Relaxed crystal structures

Mn2Co3Pt7 (P-3m1), relaxed in r2SCAN:
{"group": "P-3m1", "cell": {"a": 5.428, "c": 6.729}, "sites": [["Pt", "1a", 0, 0, 0], ["Co", "3e", 0.5, 0, 0], ["Mn", "2d", "1/3", "2/3", 0.3336], ["Pt", "6i", 0.8322, 0.1678, 0.3236]]}

Mn2Co3Pd7 (P-3m1), relaxed in r2SCAN:
{"group": "P-3m1", "cell": {"a": 5.409, "c": 6.677}, "sites": [["Pd", "1a", 0, 0, 0], ["Co", "3e", 0.5, 0, 0], ["Mn", "2d", "1/3", "2/3", 0.3314], ["Pd", "6i", 0.832, 0.168, 0.3253]]}

MnCoPdSn (F-43m), relaxed in r2SCAN:
{"group": "F-43m", "cell": {"a": 6.242}, "sites": [["Sn", "4a", 0, 0, 0], ["Mn", "4b", 0.5, 0.5, 0.5], ["Co", "4c", 0.25, 0.25, 0.25], ["Pd", "4d", 0.75, 0.75, 0.75]]}

MnCo2Pt3 (Cmmm), relaxed in r2SCAN:
{"group": "Cmmm", "cell": {"a": 3.909, "b": 11.638, "c": 3.659}, "sites": [["Mn", "2a", 0, 0, 0], ["Co", "4i", 0, 0.332, 0], ["Pt", "2c", 0.5, 0, 0.5], ["Pt", "4j", 0, 0.1685, 0.5]]}

Mn2Co2PdSb2 (P-4m2), relaxed in r2SCAN:
{"group": "P-4m2", "cell": {"a": 4.268, "c": 6.252}, "sites": [["Co", "1a", 0, 0, 0], ["Co", "1b", 0.5, 0.5, 0], ["Pd", "1d", 0, 0, 0.5], ["Mn", "2g", 0, 0.5, 0.2343], ["Sb", "2g", 0, 0.5, 0.7552]]}

Mn2Co2RhSb2 (P-4m2), relaxed in r2SCAN:
{"group": "P-4m2", "cell": {"a": 4.26, "c": 6.092}, "sites": [["Co", "1a", 0, 0, 0], ["Co", "1b", 0.5, 0.5, 0], ["Rh", "1d", 0, 0, 0.5], ["Mn", "2g", 0, 0.5, 0.2397], ["Sb", "2g", 0, 0.5, 0.75]]}

Mn2Co2CuSb2 (P-4m2), relaxed in r2SCAN:
{"group": "P-4m2", "cell": {"a": 4.246, "c": 6.083}, "sites": [["Co", "1a", 0, 0, 0], ["Co", "1b", 0.5, 0.5, 0], ["Cu", "1d", 0, 0, 0.5], ["Mn", "2g", 0, 0.5, 0.2422], ["Sb", "2g", 0, 0.5, 0.7441]]}

MnCoSb (P4/nmm), relaxed in r2SCAN:
{"group": "P4/nmm", "origin": 1, "cell": {"a": 4.102, "c": 5.971}, "sites": [["Co", "2a", 0, 0, 0], ["Mn", "2c", 0, 0.5, 0.2533], ["Sb", "2c", 0, 0.5, 0.7317]]}

MnCoSn (P4/nmm), relaxed in r2SCAN:
{"group": "P4/nmm", "origin": 1, "cell": {"a": 4.077, "c": 5.975}, "sites": [["Co", "2a", 0, 0, 0], ["Mn", "2c", 0, 0.5, 0.2465], ["Sn", "2c", 0, 0.5, 0.7223]]}

MnCoPtSn (F-43m), relaxed in r2SCAN:
{"group": "F-43m", "cell": {"a": 6.26}, "sites": [["Sn", "4a", 0, 0, 0], ["Mn", "4b", 0.5, 0.5, 0.5], ["Co", "4c", 0.25, 0.25, 0.25], ["Pt", "4d", 0.75, 0.75, 0.75]]}

Mn2Co2NiSb2 (Pmn21), relaxed in r2SCAN:
{"group": "Pmn2_1", "cell": {"a": 4.181, "b": 8.356, "c": 5.955}, "sites": [["Mn", "2a", 0, 0.1241, 0], ["Sb", "2a", 0, 0.1207, 0.5193], ["Ni", "2a", 0, 0.8685, 0.763], ["Mn", "2a", 0, 0.6261, 0.0119], ["Sb", "2a", 0, 0.6323, 0.4921], ["Co", "2a", 0, 0.3827, 0.7502], ["Co", "2a", 0, 0.3711, 0.254]]}

Mn2Co2NiGeSb (Pmn21), relaxed in r2SCAN:
{"group": "Pmn2_1", "cell": {"a": 4.033, "b": 8.203, "c": 5.823}, "sites": [["Mn", "2a", 0, 0.1315, 0], ["Sb", "2a", 0, 0.1219, 0.5251], ["Ni", "2a", 0, 0.8605, 0.7603], ["Mn", "2a", 0, 0.6251, 0.0236], ["Ge", "2a", 0, 0.6236, 0.5021], ["Co", "2a", 0, 0.3876, 0.7653], ["Co", "2a", 0, 0.3764, 0.2559]]}

Mn2Co2PtSb2 (P-4m2), relaxed in r2SCAN:
{"group": "P-4m2", "cell": {"a": 4.286, "c": 6.225}, "sites": [["Co", "1a", 0, 0, 0], ["Co", "1b", 0.5, 0.5, 0], ["Pt", "1d", 0, 0, 0.5], ["Mn", "2g", 0, 0.5, 0.2383], ["Sb", "2g", 0, 0.5, 0.7573]]}

MnCoPtGe (F-43m), relaxed in r2SCAN:
{"group": "F-43m", "cell": {"a": 6.034}, "sites": [["Ge", "4a", 0, 0, 0], ["Mn", "4b", 0.5, 0.5, 0.5], ["Co", "4c", 0.25, 0.25, 0.25], ["Pt", "4d", 0.75, 0.75, 0.75]]}

MnCoPtSn (P4/nmm), relaxed in r2SCAN:
{"group": "P4/nmm", "origin": 1, "cell": {"a": 4.438, "c": 6.097}, "sites": [["Co", "2a", 0, 0, 0], ["Pt", "2b", 0, 0, 0.5], ["Mn", "2c", 0, 0.5, 0.2332], ["Sn", "2c", 0, 0.5, 0.7672]]}

MnCoPtSn (Pmmn), relaxed in r2SCAN:
{"group": "Pmmn", "origin": 1, "cell": {"a": 4.27, "b": 6.624, "c": 8.528}, "sites": [["Mn", "2a", 0, 0, 0.1326], ["Mn", "2a", 0, 0, 0.6142], ["Sn", "2b", 0, 0.5, 0.1383], ["Sn", "2b", 0, 0.5, 0.6092], ["Pt", "4e", 0, 0.2563, 0.8726], ["Co", "4e", 0, 0.2433, 0.3731]]}

MnCoPtSn (P42/mmc), relaxed in r2SCAN:
{"group": "P4_2/mmc", "cell": {"a": 4.252, "c": 6.71}, "sites": [["Mn", "2c", 0, 0.5, 0], ["Sn", "2d", 0, 0.5, 0.5], ["Co", "2e", 0, 0, 0.25], ["Pt", "2f", 0.5, 0.5, 0.25]]}
